Relaxed crystal structures

Ag2ZnTiSe4 (I-42m), relaxed in r2SCAN:
{"group": "I-42m", "cell": {"a": 5.743, "c": 12.158}, "sites": [["Ag", "4d", 0, 0.5, 0.25], ["Zn", "2a", 0, 0, 0], ["Ti", "2b", 0, 0, 0.5], ["Se", "8i", 0.2547, 0.2547, 0.1116]]}

ZnAu2SiTe4 (I-42m), relaxed in r2SCAN:
{"group": "I-42m", "cell": {"a": 6.133, "c": 12.511}, "sites": [["Au", "4d", 0, 0.5, 0.25], ["Zn", "2a", 0, 0, 0], ["Si", "2b", 0, 0, 0.5], ["Te", "8i", 0.2591, 0.2591, 0.1197]]}

Ag2ZnSiSe4 (I-42m), relaxed in HSEsol:
{"group": "I-42m", "cell": {"a": 5.532, "c": 12.289}, "sites": [["Ag", "4d", 0, 0.5, 0.25], ["Zn", "2a", 0, 0, 0], ["Si", "2b", 0, 0, 0.5], ["Se", "8i", 0.2651, 0.2651, 0.11]]}

ZnPdIn2Te4 (I-42m), relaxed in r2SCAN:
{"group": "I-42m", "cell": {"a": 6.352, "c": 12.656}, "sites": [["In", "4d", 0, 0.5, 0.25], ["Pd", "2a", 0, 0, 0], ["Zn", "2b", 0, 0, 0.5], ["Te", "8i", 0.2486, 0.2486, 0.1121]]}

ZnAl2SnSb4 (I-42m), relaxed in r2SCAN:
{"group": "I-42m", "cell": {"a": 6.248, "c": 12.49}, "sites": [["Al", "4d", 0, 0.5, 0.25], ["Zn", "2a", 0, 0, 0], ["Sn", "2b", 0, 0, 0.5], ["Sb", "8i", 0.2371, 0.2371, 0.1285]]}

TlZn2AuTe4 (I-42m), relaxed in r2SCAN:
{"group": "I-42m", "cell": {"a": 6.304, "c": 12.668}, "sites": [["Zn", "4d", 0, 0.5, 0.25], ["Au", "2a", 0, 0, 0], ["Tl", "2b", 0, 0, 0.5], ["Te", "8i", 0.2391, 0.2391, 0.1344]]}
